Relaxed point defects in Sn4ZrInGaO13 (C2/m)

Each is one defect in a periodic cell, named by the atoms that it adds and removes. Nearby atoms may have rearranged, and its site needn't be the most stable one. Unless it was free, the lattice is the bulk crystal's, which may come from another functional.

One In vacancy (Ga6In5O78Sn24Zr6, charge -3), loosely relaxed in r2SCAN:
119
Lattice="0 9.6237 0 -12.798 4.8119 0.1329 3.6899 4.8119 12.2977" pbc="T T T"
Sn -0.011 9.624 0
Sn 0.004 3.241 0.056
Sn 0.004 6.382 0.056
O -8.786 6.41 0.447
O -8.786 12.835 0.447
O -8.761 9.622 0.464
O -1.956 3.199 0.917
O -1.956 6.425 0.917
O -1.938 9.624 0.91
O -12.143 6.4 1.226
O -12.177 9.623 1.237
O -12.142 12.847 1.226
Ga -8.587 4.811 1.396
Ga -8.571 8.015 1.415
Ga -8.572 11.23 1.415
Sn -3.086 8.02 1.55
Sn -3.086 11.227 1.55
Sn -3.08 4.812 1.55
O -4.346 3.209 2.004
O -6.835 4.811 2.046
O -4.346 6.414 2.005
O -6.791 8.01 2.014
O -4.341 9.624 1.99
O -6.791 11.237 2.014
O -9.709 7.895 2.81
O -9.709 11.353 2.81
O -9.807 14.435 2.787
Sn -6.043 6.418 3.179
In -11.332 6.502 3.179
Sn -6.036 9.624 3.157
In -11.333 12.746 3.179
Sn -6.043 12.829 3.179
O -2.306 4.811 3.411
O -2.288 8.046 3.408
O -2.287 11.202 3.408
O 0.181 3.138 3.619
O 0.179 6.486 3.615
O 0.274 9.624 3.592
O -7.765 9.624 4.177
O -5.323 4.811 4.256
O -7.752 6.413 4.257
O -5.323 8.024 4.255
O -5.322 11.223 4.255
O -7.753 12.835 4.256
Zr -1.447 3.222 4.507
Zr -1.447 6.401 4.507
Zr -1.479 9.623 4.532
Sn -9.066 8.056 4.773
Sn -9.067 11.191 4.773
Sn -8.985 14.435 4.799
O -10.235 6.396 5.096
O -10.236 12.852 5.096
O -10.13 9.623 5.366
O -3.355 6.426 5.689
O -3.347 9.623 5.681
O -3.354 12.821 5.691
O -0.969 4.812 5.807
O -0.955 8.039 5.796
O -0.956 11.208 5.796
Sn -4.513 4.811 6.191
Sn -4.531 8.018 6.193
Sn -4.531 11.228 6.193
O -8.118 7.987 6.636
O -8.118 11.26 6.635
O -8.161 14.436 6.67
O -5.718 6.407 6.763
O -5.723 9.623 6.75
O -5.718 12.839 6.763
O 1.122 6.425 7.384
O 1.116 9.624 7.376
O 1.122 12.823 7.384
Sn -0.114 4.812 7.611
Sn -0.135 8.02 7.625
Sn -0.135 11.228 7.625
Zr -7.602 9.624 7.781
Zr -7.552 12.828 7.845
Zr -7.552 16.043 7.845
O -3.763 8.022 8.161
O -3.763 11.226 8.161
O -3.758 14.436 8.16
O -1.322 6.413 8.269
O -1.327 9.624 8.272
O -1.322 12.835 8.269
O -9.343 9.625 8.808
O -9.342 12.826 8.783
O -9.342 16.046 8.783
O -6.859 8.04 9.009
O -6.859 11.208 9.009
O -6.846 14.435 9.032
In 2.26 6.423 9.245
In 2.263 9.624 9.22
In 2.26 12.827 9.245
Sn -3.096 6.416 9.259
Sn -3.1 9.624 9.264
Sn -3.096 12.833 9.259
O 0.706 4.812 9.644
O 0.693 8.019 9.639
O 0.693 11.229 9.64
O -2.304 8.02 10.395
O -4.801 9.624 10.398
O -2.303 11.228 10.395
O -4.799 12.831 10.393
O -2.305 14.436 10.396
O -4.8 16.04 10.393
Sn -6.057 8.021 10.877
Sn -6.057 11.226 10.877
Sn -6.049 14.435 10.909
Ga -0.549 8.022 11.027
Ga -0.548 11.228 11.028
Ga -0.551 14.437 11.022
O 3.03 6.436 11.196
O 2.985 9.624 11.162
O 3.03 12.812 11.196
O -7.207 9.624 11.486
O -7.201 12.825 11.478
O -7.201 16.045 11.478
O -0.321 6.415 11.938
O -0.328 9.624 11.945
O -0.321 12.834 11.938

One In vacancy (Ga6In5O78Sn24Zr6, charge -2, atomic moments summing to 0.8 μB), relaxed in r2SCAN:
119
Lattice="0 9.6237 0 -12.798 4.8119 0.1329 3.6899 4.8119 12.2977" pbc="T T T"
Sn -0.005 3.22 0.046
Sn -0.004 6.403 0.048
Sn -0.012 9.623 0.002
O -8.792 6.411 0.454
O -8.767 9.622 0.465
O -8.792 12.833 0.454
O -1.944 3.207 0.924
O -1.944 6.417 0.924
O -1.931 9.624 0.918
O -12.148 6.403 1.236
O -12.149 12.843 1.237
O -12.162 9.621 1.26
Ga -8.584 4.81 1.399
Ga -8.57 8.016 1.414
Ga -8.571 11.227 1.415
Sn -3.09 4.812 1.544
Sn -3.084 8.02 1.545
Sn -3.084 11.227 1.544
O -4.339 3.207 2.009
O -6.832 4.811 2.05
O -4.339 6.416 2.009
O -6.794 8.011 2.025
O -4.332 9.624 1.999
O -6.794 11.235 2.025
O -9.709 7.904 2.816
O -9.71 11.343 2.816
O -9.807 14.435 2.791
Sn -6.04 6.417 3.181
In -11.326 6.502 3.18
Sn -6.034 9.623 3.161
In -11.327 12.744 3.182
Sn -6.04 12.83 3.18
O -2.291 4.811 3.406
O -2.268 8.034 3.402
O -2.268 11.212 3.402
O 0.195 3.198 3.579
O 0.195 6.425 3.58
O 0.28 9.624 3.59
O -7.769 9.624 4.19
O -5.315 4.811 4.255
O -7.752 6.409 4.262
O -5.322 8.024 4.257
O -5.322 11.223 4.257
O -7.751 12.839 4.262
Zr -1.474 3.223 4.519
Zr -1.471 6.4 4.518
Zr -1.478 9.623 4.527
Sn -9.045 8.044 4.769
Sn -9.044 11.204 4.768
Sn -8.993 14.436 4.804
O -10.241 6.404 5.093
O -10.241 12.844 5.093
O -10.153 9.624 5.346
O -3.353 6.423 5.682
O -3.338 9.624 5.676
O -3.353 12.824 5.682
O -0.958 4.811 5.794
O -0.928 8.025 5.772
O -0.928 11.224 5.772
Sn -4.525 4.812 6.195
Sn -4.532 8.019 6.194
Sn -4.533 11.228 6.194
O -8.139 8 6.639
O -8.137 11.248 6.639
O -8.173 14.435 6.672
O -5.724 6.41 6.759
O -5.723 9.623 6.75
O -5.723 12.836 6.76
O 1.121 6.422 7.38
O 1.12 9.624 7.374
O 1.121 12.826 7.379
Sn -0.119 4.812 7.618
Sn -0.131 8.02 7.623
Sn -0.131 11.228 7.623
Zr -7.592 9.624 7.804
Zr -7.56 12.828 7.846
Zr -7.56 16.043 7.845
O -3.766 8.021 8.157
O -3.766 11.227 8.157
O -3.763 14.436 8.157
O -1.327 6.416 8.257
O -1.333 9.625 8.251
O -1.327 12.832 8.256
O -9.343 9.625 8.809
O -9.342 12.829 8.798
O -9.342 16.044 8.798
O -6.865 8.032 9.017
O -6.864 11.215 9.017
O -6.854 14.436 9.03
In 2.256 6.42 9.24
In 2.263 9.625 9.229
In 2.257 12.83 9.24
Sn -3.1 6.416 9.257
Sn -3.103 9.624 9.259
Sn -3.1 12.832 9.257
O 0.702 4.812 9.643
O 0.697 8.023 9.64
O 0.697 11.226 9.641
O -2.305 8.021 10.388
O -4.806 9.623 10.397
O -2.305 11.228 10.388
O -4.806 12.829 10.394
O -2.306 14.436 10.39
O -4.806 16.041 10.394
Sn -6.058 8.02 10.885
Sn -6.058 11.227 10.885
Sn -6.047 14.435 10.904
Ga -0.553 8.022 11.023
Ga -0.553 11.229 11.023
Ga -0.555 14.437 11.023
O 3.024 6.427 11.196
O 3.017 9.624 11.184
O 3.025 12.819 11.196
O -7.212 9.623 11.493
O -7.209 12.833 11.496
O -7.208 16.037 11.498
O -0.317 6.417 11.938
O -0.323 9.625 11.941
O -0.316 12.833 11.938

One interstitial O atom (Ga6In6O79Sn24Zr6, charge -2), loosely relaxed in r2SCAN:
121
Lattice="0 9.6237 0 -12.798 4.8119 0.1329 3.6899 4.8119 12.2977" pbc="T T T"
O -7.1 3.214 0.429
O -8.726 6.38 0.457
O -8.727 9.661 0.459
O -9.478 12.832 0.616
O -1.95 6.413 0.837
O -1.949 9.629 0.837
O -1.906 3.209 0.976
Ga -8.345 4.656 1.218
O -12.144 6.407 1.211
O -12.143 9.635 1.211
Ga -8.351 11.384 1.222
O -12.273 12.832 1.225
Ga -8.483 8.02 1.368
Sn -3.063 4.831 1.513
Sn -3.061 8.021 1.525
Sn -3.062 11.211 1.514
O -4.409 3.209 1.882
O -4.266 6.438 2.092
O -6.771 8.021 2.107
O -4.266 9.604 2.091
O -6.768 4.902 2.229
O -6.764 11.139 2.22
O -9.651 11.203 2.75
O -9.651 14.463 2.748
O -9.734 8.021 2.762
In -11.191 12.835 3.032
In -11.267 6.401 3.13
In -11.267 9.64 3.129
Sn -6.001 12.833 3.221
Sn -5.963 6.435 3.261
Sn -5.963 9.607 3.259
O -2.22 4.823 3.369
O -2.162 8.021 3.364
O -2.22 11.221 3.369
O 0.303 3.209 3.55
O 0.325 6.444 3.563
O 0.323 9.599 3.562
O -5.227 4.795 4.296
O -7.692 6.451 4.334
O -5.252 8.022 4.318
O -7.695 9.594 4.33
O -5.229 11.247 4.296
O -7.697 12.832 4.288
Zr -1.47 3.21 4.5
Zr -1.431 6.431 4.54
Zr -1.431 9.612 4.539
Sn -8.955 8.021 4.82
Sn -8.939 11.222 4.767
Sn -8.937 14.446 4.763
O -10.207 6.42 5.032
O -10.207 9.623 5.033
O -10.187 12.834 4.996
O -0.88 4.797 5.715
O -3.291 6.421 5.676
O -3.291 9.622 5.676
O -0.88 11.246 5.715
O -3.27 12.834 5.698
O -0.887 8.022 5.764
Sn -4.478 4.815 6.227
Sn -4.486 8.021 6.242
Sn -4.478 11.228 6.227
O -8.155 11.226 6.65
O -8.156 14.439 6.647
O -8.189 8.023 6.698
O -5.677 12.833 6.746
O -5.699 6.415 6.755
O -5.7 9.627 6.755
O 1.109 6.382 7.297
O 1.108 9.662 7.296
O 1.109 12.834 7.359
Sn -0.142 4.818 7.613
Sn -0.142 11.225 7.614
Sn -0.119 8.022 7.696
Zr -7.531 12.834 7.835
Zr -7.563 9.637 7.864
Zr -7.563 16.029 7.861
O -1.381 6.393 8.155
O -3.787 8.021 8.178
O -1.382 9.65 8.155
O -3.778 11.226 8.191
O -1.354 12.833 8.204
O -3.778 14.44 8.191
O -9.349 9.649 8.802
O -9.259 12.834 8.81
O -9.349 16.017 8.8
O -6.846 8.02 8.999
O -6.804 11.236 8.999
O -6.805 14.431 8.999
In 2.218 6.459 9.2
In 2.217 9.585 9.199
In 2.238 12.833 9.197
Sn -3.082 6.427 9.276
Sn -3.082 9.615 9.277
Sn -3.083 12.833 9.275
O 0.801 8.021 9.515
O 0.673 4.817 9.65
O 0.673 11.225 9.65
O -2.251 8.02 10.293
O -4.806 9.601 10.447
O -2.307 11.225 10.395
O -4.786 12.834 10.42
O -2.306 14.441 10.395
O -4.805 16.065 10.447
Sn -6.121 8.021 10.891
Sn -6.034 11.228 10.894
Sn -6.034 14.438 10.894
Ga -0.557 11.176 11.053
O 3.02 12.833 11.134
Ga -0.556 14.486 11.053
O 2.997 6.435 11.176
O 2.995 9.607 11.176
O -7.3 9.673 11.356
O -7.3 15.993 11.356
O -7.185 12.833 11.513
O -0.34 12.831 11.945
O -0.536 6.428 12.076
Ga -1.655 8.019 12.094
O -0.537 9.612 12.076
Sn 3.667 4.819 12.241
Sn 3.667 11.223 12.24
Sn 3.671 8.021 12.28

One interstitial O atom (Ga6In6O79Sn24Zr6, charge -1, atomic moments summing to 0.8 μB), loosely relaxed in r2SCAN:
121
Lattice="0 9.6237 0 -12.798 4.8119 0.1329 3.6899 4.8119 12.2977" pbc="T T T"
O -6.513 3.646 0.207
O -8.788 6.401 0.482
O -8.795 9.615 0.491
O -9.046 12.803 0.557
O -1.878 6.439 0.937
O -1.896 9.621 0.921
O -1.859 3.206 0.99
O -12.11 6.41 1.234
O -12.113 9.625 1.239
O -12.13 12.832 1.232
Ga -8.536 4.779 1.365
Ga -8.544 8.005 1.405
Ga -8.567 11.225 1.408
Sn -3.011 4.833 1.541
Sn -3.06 8.026 1.538
Sn -3.033 11.221 1.54
O -4.311 3.221 1.959
O -4.292 6.422 2.037
O -4.297 9.623 2.036
O -6.799 8.013 2.059
O -6.836 11.195 2.09
O -6.854 4.848 2.164
O -9.785 8.015 2.797
O -9.795 11.205 2.811
O -9.774 14.441 2.789
In -11.33 6.406 3.19
Sn -5.988 6.424 3.201
In -11.344 9.62 3.202
Sn -6.006 9.62 3.178
In -11.332 12.83 3.185
Sn -6.011 12.824 3.153
O -2.241 4.825 3.411
O -2.23 8.02 3.408
O -2.249 11.214 3.408
O 0.251 3.197 3.599
O 0.249 6.419 3.61
O 0.249 9.618 3.605
O -7.741 6.429 4.243
O -7.754 9.613 4.229
O -7.752 12.817 4.214
O -5.297 4.796 4.257
O -5.316 8.029 4.276
O -5.303 11.233 4.25
Zr -1.527 3.205 4.545
Zr -1.511 6.428 4.591
Zr -1.513 9.613 4.585
Sn -8.969 8.015 4.822
Sn -8.972 11.221 4.819
Sn -8.958 14.434 4.8
O -10.217 6.41 5.065
O -10.222 9.614 5.074
O -10.214 12.833 5.06
O -0.918 4.793 5.741
O -3.363 6.412 5.67
O -3.361 9.623 5.673
O -0.924 11.241 5.745
O -3.345 12.828 5.673
O -0.92 8.021 5.788
Sn -4.549 4.803 6.201
Sn -4.561 8.018 6.211
Sn -4.546 11.228 6.204
O -5.752 6.405 6.735
O -8.176 8.02 6.682
O -5.752 9.63 6.736
O -8.163 11.222 6.668
O -5.741 12.826 6.721
O -8.161 14.431 6.659
O 1.13 6.392 7.314
O 1.123 9.644 7.319
O 1.138 12.83 7.351
Sn -0.11 4.809 7.602
Sn -0.116 11.227 7.605
Sn -0.112 8.014 7.693
Zr -7.578 9.625 7.884
Zr -7.559 12.83 7.871
Zr -7.584 16.03 7.877
O -1.364 6.372 8.135
O -3.814 8.014 8.131
O -3.797 14.405 8.15
O -1.361 9.652 8.156
O -3.788 11.234 8.156
O -1.332 12.83 8.204
O -9.349 9.649 8.829
O -9.285 12.835 8.838
O -9.352 16.012 8.825
O -6.853 8.011 9.02
O -6.82 11.225 9.012
O -6.814 14.436 9.01
Sn -3.097 6.393 9.19
In 2.21 6.454 9.238
Sn -3.091 9.619 9.219
In 2.205 9.587 9.245
In 2.252 12.833 9.225
Sn -3.07 12.821 9.257
O 0.695 4.805 9.635
O 0.757 8.017 9.569
O 0.701 11.247 9.627
O -2.239 7.982 10.159
O -4.792 9.61 10.396
O -2.279 11.211 10.368
O -4.767 12.826 10.422
O -2.291 14.441 10.362
O -4.768 16.042 10.423
Sn -6.041 8.011 10.887
Sn -6.022 11.223 10.885
Sn -6.018 14.43 10.887
Ga -0.528 11.223 11.02
Ga -0.544 14.471 11.02
O 3.043 6.416 11.192
O 3.046 9.624 11.195
O 3.046 12.831 11.178
O -7.204 9.629 11.456
O -7.178 12.828 11.491
O -7.206 16.019 11.452
Ga -1.206 8.071 11.701
O -0.301 12.846 11.937
O -0.351 6.425 11.998
O -0.231 9.652 11.965
Sn -9.092 9.625 12.416
Sn -9.095 12.83 12.425
Sn -9.089 16.038 12.418

One interstitial Ga atom (Ga7In6O78Sn24Zr6, charge +3), loosely relaxed in r2SCAN:
121
Lattice="0 9.6237 0 -12.798 4.8119 0.1329 3.6899 4.8119 12.2977" pbc="T T T"
O -8.829 6.4 0.495
O -8.829 9.642 0.495
O -8.838 12.833 0.525
O -1.889 3.209 0.913
O -1.884 6.409 0.932
O -1.884 9.631 0.933
O -12.187 6.454 1.211
O -12.187 9.584 1.211
Ga -8.499 8.021 1.324
O -12.149 12.831 1.262
Ga -8.517 4.809 1.411
Ga -8.516 11.233 1.411
Sn -3.044 4.807 1.504
Sn -3.014 8.02 1.531
Sn -3.044 11.234 1.504
O -4.263 3.208 2.042
O -6.768 4.808 2.034
O -4.257 6.42 2.02
O -4.256 9.62 2.021
O -6.767 11.232 2.035
O -6.806 8.02 2.092
O -9.729 8.02 2.76
O -9.768 11.213 2.839
O -9.769 14.452 2.838
In -11.27 6.402 3.04
In -11.268 9.638 3.039
Sn -5.942 6.395 3.148
Sn -5.942 9.644 3.149
In -11.369 12.831 3.211
Sn -5.984 12.832 3.171
O -2.182 4.804 3.381
O -2.167 8.018 3.4
O -2.182 11.235 3.38
O 0.315 6.351 3.652
O 0.314 9.688 3.653
O 0.44 3.208 3.892
O -7.73 6.324 4.172
O -7.729 9.715 4.173
O -7.758 12.832 4.197
O -5.291 4.804 4.271
O -5.367 8.019 4.287
O -5.292 11.235 4.271
Zr -1.701 3.207 4.564
Zr -1.489 6.413 4.562
Zr -1.49 9.625 4.561
Sn -8.671 8.019 4.66
Sn -8.963 11.253 4.819
Sn -8.965 14.411 4.819
O -10.209 6.603 5.082
O -10.208 9.438 5.081
O -10.239 12.831 5.086
Ga 1.404 3.213 5.504
O -3.33 6.397 5.676
O -3.332 9.64 5.674
O -3.362 12.832 5.709
O -0.846 4.742 5.766
O -0.902 8.019 5.75
O -0.854 11.293 5.767
Sn -4.525 8.019 6.22
Sn -4.578 11.211 6.24
Sn -4.579 14.45 6.239
O -8.135 8.02 6.603
O -5.752 6.429 6.743
O -5.752 9.609 6.744
O -8.198 11.218 6.658
O -5.757 12.831 6.747
O -8.198 14.445 6.658
O 1.04 12.831 7.283
O 1.052 6.371 7.354
O 1.052 9.668 7.353
Sn -0.14 8.019 7.622
Sn -0.29 4.861 7.719
Sn -0.29 11.177 7.718
Zr -7.576 9.613 7.874
Zr -7.584 12.831 7.883
Zr -7.577 16.049 7.873
O -1.418 6.468 8.228
O -3.834 8.02 8.186
O -1.418 9.57 8.229
O -3.793 11.227 8.176
O -1.392 12.831 8.233
O -3.793 14.436 8.176
O -9.408 9.592 8.726
O -9.408 16.071 8.726
O -9.378 12.832 8.781
O -6.904 8.019 9.045
O -6.885 11.222 9.022
O -6.885 14.441 9.022
In 2.225 6.403 9.191
In 2.224 9.637 9.191
Sn -3.155 6.427 9.297
Sn -3.154 9.612 9.297
Sn -3.15 12.832 9.297
In 2.227 12.831 9.278
O 0.649 4.77 9.614
O 0.676 8.02 9.611
O 0.648 11.27 9.614
O -2.337 8.019 10.413
O -4.842 9.622 10.441
O -2.309 11.227 10.378
O -2.308 14.437 10.378
O -4.841 16.042 10.441
O -4.829 12.832 10.457
Sn -6.081 8.02 10.924
Sn -6.081 11.222 10.902
Sn -6.082 14.441 10.902
Ga -0.574 8.02 11.01
O 3.007 6.387 11.143
O 3.008 9.652 11.142
Ga -0.574 11.236 11.054
Ga -0.573 14.431 11.054
O 3.018 12.831 11.199
O -7.236 9.626 11.509
O -7.234 12.832 11.48
O -7.235 16.038 11.509
O -0.296 6.42 11.93
O -0.297 9.622 11.929
O -0.296 12.834 11.961
Sn 3.645 8.019 12.198
Sn 3.678 11.229 12.292
Sn 3.678 14.434 12.292

One interstitial Ga atom (Ga7In6O78Sn24Zr6, charge +1), loosely relaxed in r2SCAN:
121
Lattice="0 9.6237 0 -12.798 4.8119 0.1329 3.6899 4.8119 12.2977" pbc="T T T"
Sn -12.796 4.813 0.134
Sn -12.795 11.23 0.136
Ga -6.336 3.2 0.302
O -8.813 6.413 0.512
O -8.814 9.629 0.514
O -8.802 12.833 0.534
O -1.926 3.21 0.923
O -1.913 6.42 0.935
O -1.913 9.624 0.935
O -12.139 6.421 1.241
O -12.139 9.621 1.241
O -12.135 12.834 1.248
Ga -8.581 8.02 1.421
Ga -8.649 4.842 1.477
Sn -3.063 4.816 1.537
Sn -3.08 8.022 1.525
Ga -8.652 11.202 1.478
Sn -3.062 11.228 1.537
O -4.373 3.21 2.022
O -4.343 6.407 1.989
O -6.825 8.02 2.045
O -4.343 9.637 1.989
O -6.85 4.772 2.069
O -6.851 11.27 2.067
O -9.826 8.021 2.808
O -9.865 11.238 2.848
O -9.863 14.43 2.846
In -11.382 6.424 3.212
Sn -6.028 6.427 3.171
In -11.382 9.618 3.213
Sn -6.028 9.615 3.171
In -11.41 12.832 3.234
Sn -6.013 12.833 3.334
O -2.287 4.806 3.407
O -2.292 8.022 3.401
O -2.287 11.236 3.407
O 0.211 3.209 3.613
O 0.202 6.404 3.612
O 0.202 9.638 3.611
O -7.8 6.401 4.177
O -7.801 9.642 4.176
O -7.812 12.832 4.242
O -5.333 4.846 4.294
O -5.344 8.021 4.269
O -5.333 11.195 4.294
Zr -1.551 3.21 4.569
Zr -1.567 6.416 4.553
Zr -1.566 9.627 4.553
Sn -8.985 8.021 4.814
Sn -9.023 11.225 4.862
Sn -9.022 14.44 4.861
O -10.249 6.43 5.089
O -10.249 9.61 5.089
O -10.267 12.833 5.104
O -3.367 6.419 5.693
O -0.94 8.021 5.735
O -3.367 9.623 5.692
O -3.377 12.832 5.675
O -0.953 4.814 5.758
O -0.953 11.228 5.757
Sn -4.564 8.021 6.209
Sn -4.544 11.227 6.237
Sn -4.544 14.438 6.237
O -8.141 8.021 6.651
O -8.163 11.23 6.682
O -5.748 12.833 6.725
O -8.163 14.435 6.682
O -5.738 6.414 6.753
O -5.738 9.627 6.753
O 1.151 6.41 7.327
O 1.151 9.633 7.327
O 1.138 12.833 7.346
Sn -0.107 4.812 7.597
Sn -0.091 8.021 7.562
Sn -0.109 11.23 7.596
Zr -7.555 9.622 7.868
Zr -7.538 12.832 7.886
Zr -7.555 16.043 7.867
O -3.781 8.021 8.148
O -1.308 6.417 8.191
O -1.308 9.624 8.191
O -3.774 11.247 8.167
O -1.318 12.833 8.229
O -3.774 14.419 8.167
O -9.32 9.609 8.813
O -9.306 12.833 8.817
O -9.321 16.058 8.813
O -6.832 8.02 9.022
O -6.818 11.221 9.028
O -6.818 14.445 9.028
Sn -3.073 6.409 9.204
In 2.289 6.408 9.198
Sn -3.073 9.635 9.205
In 2.289 9.634 9.198
In 2.251 12.834 9.23
Sn -3.063 12.833 9.279
O 0.721 4.823 9.613
O 0.779 8.021 9.567
O 0.722 11.221 9.613
O -2.188 8.022 10.256
O -4.744 9.608 10.439
O -2.27 11.212 10.372
O -4.761 12.833 10.442
O -2.27 14.456 10.372
O -4.744 16.058 10.439
Sn -6.04 8.021 10.884
Ga -0.409 8.024 10.944
Sn -6.018 11.225 10.897
Sn -6.017 14.44 10.899
Ga -0.516 11.234 11.001
Ga -0.516 14.439 11.001
O 3.038 6.415 11.179
O 3.038 9.629 11.179
O 3.039 12.833 11.188
O -7.173 9.624 11.513
O -7.179 12.833 11.494
O -7.172 16.042 11.514
O -0.269 6.429 11.914
O -0.269 9.62 11.913
O -0.289 12.836 11.923
Sn -9.097 12.833 12.416

One interstitial Ga atom (Ga7In6O78Sn24Zr6, charge +2, atomic moments summing to 0.8 μB), loosely relaxed in r2SCAN:
121
Lattice="0 9.6237 0 -12.798 4.8119 0.1329 3.6899 4.8119 12.2977" pbc="T T T"
Sn -12.792 4.812 0.133
Sn -12.792 11.23 0.134
Ga -6.393 3.209 0.409
O -8.8 6.419 0.492
O -8.801 9.62 0.492
O -8.645 12.833 0.454
O -1.922 3.21 0.929
O -1.894 6.421 0.939
O -1.894 9.622 0.938
O -12.145 6.421 1.246
O -12.144 9.621 1.245
O -12.136 12.833 1.251
Ga -8.658 4.849 1.442
Ga -8.56 8.019 1.404
Ga -8.661 11.192 1.439
Sn -3.04 4.82 1.534
Sn -3.051 8.022 1.521
Sn -3.038 11.223 1.534
O -4.428 3.209 1.93
O -6.792 4.673 1.888
O -6.794 11.368 1.886
O -4.318 6.408 1.987
O -6.791 8.02 2.01
O -4.318 9.636 1.985
O -9.816 8.021 2.783
O -9.86 11.251 2.808
O -9.859 14.417 2.809
Sn -5.99 6.438 3.145
Sn -5.991 9.605 3.143
In -11.383 6.426 3.209
In -11.381 9.616 3.207
In -11.421 12.833 3.231
Sn -5.975 12.833 3.345
O -2.298 4.795 3.417
O -2.283 8.021 3.406
O -2.297 11.246 3.417
O 0.217 3.209 3.641
O 0.209 6.399 3.636
O 0.209 9.642 3.639
O -7.788 6.374 4.079
O -7.788 9.669 4.077
O -7.799 12.834 4.172
O -5.334 4.858 4.28
O -5.342 8.022 4.273
O -5.334 11.184 4.28
Zr -1.544 3.209 4.592
Zr -1.566 6.414 4.563
Zr -1.567 9.626 4.564
Sn -8.962 8.022 4.762
Sn -9.008 11.232 4.824
Sn -9.01 14.435 4.825
O -10.216 6.43 5.061
O -10.215 9.613 5.059
O -10.247 12.833 5.079
O -3.369 6.42 5.705
O -3.368 9.621 5.706
O -3.396 12.832 5.665
O -0.986 4.82 5.795
O -0.978 8.02 5.767
O -0.987 11.221 5.795
Sn -4.552 8.021 6.233
Sn -4.542 11.223 6.256
Sn -4.541 14.442 6.256
O -8.115 8.022 6.594
O -8.138 11.232 6.638
O -8.139 14.434 6.639
O -5.748 12.833 6.724
O -5.727 6.42 6.772
O -5.727 9.622 6.773
O 1.113 6.412 7.339
O 1.113 9.63 7.339
O 1.114 12.833 7.349
Sn -0.126 4.812 7.628
Sn -0.116 8.021 7.59
Sn -0.126 11.23 7.628
Zr -7.576 9.625 7.844
Zr -7.577 16.042 7.843
Zr -7.555 12.833 7.876
O -3.745 8.021 8.212
O -3.767 11.245 8.183
O -3.768 14.422 8.183
O -1.313 6.445 8.309
O -1.313 9.597 8.308
O -1.327 12.833 8.269
O -9.34 9.613 8.779
O -9.334 12.833 8.781
O -9.341 16.052 8.779
O -6.86 8.021 9.005
O -6.848 11.218 9.019
O -6.85 14.449 9.02
In 2.276 6.408 9.203
In 2.276 9.634 9.205
In 2.248 12.833 9.225
Sn -3.095 6.392 9.267
Sn -3.095 9.65 9.266
Sn -3.076 12.833 9.303
O 0.719 4.817 9.625
O 0.767 8.021 9.595
O 0.719 11.226 9.625
O -4.779 9.619 10.436
O -2.293 11.221 10.419
O -4.792 12.834 10.427
O -2.292 14.446 10.42
O -4.778 16.047 10.436
O -2.302 8.023 10.609
Sn -6.06 8.022 10.854
Sn -6.044 11.231 10.888
Sn -6.045 14.435 10.888
Ga -0.392 8.023 10.993
Ga -0.521 11.239 11.01
Ga -0.52 14.433 11.013
O 3.049 6.415 11.174
O 3.049 9.628 11.175
O 3.059 12.833 11.175
O -7.164 9.615 11.537
O -7.191 12.833 11.498
O -7.162 16.051 11.539
O -0.249 6.415 11.929
O -0.252 9.632 11.929
O -0.286 12.835 11.936
Sn -9.096 12.833 12.416
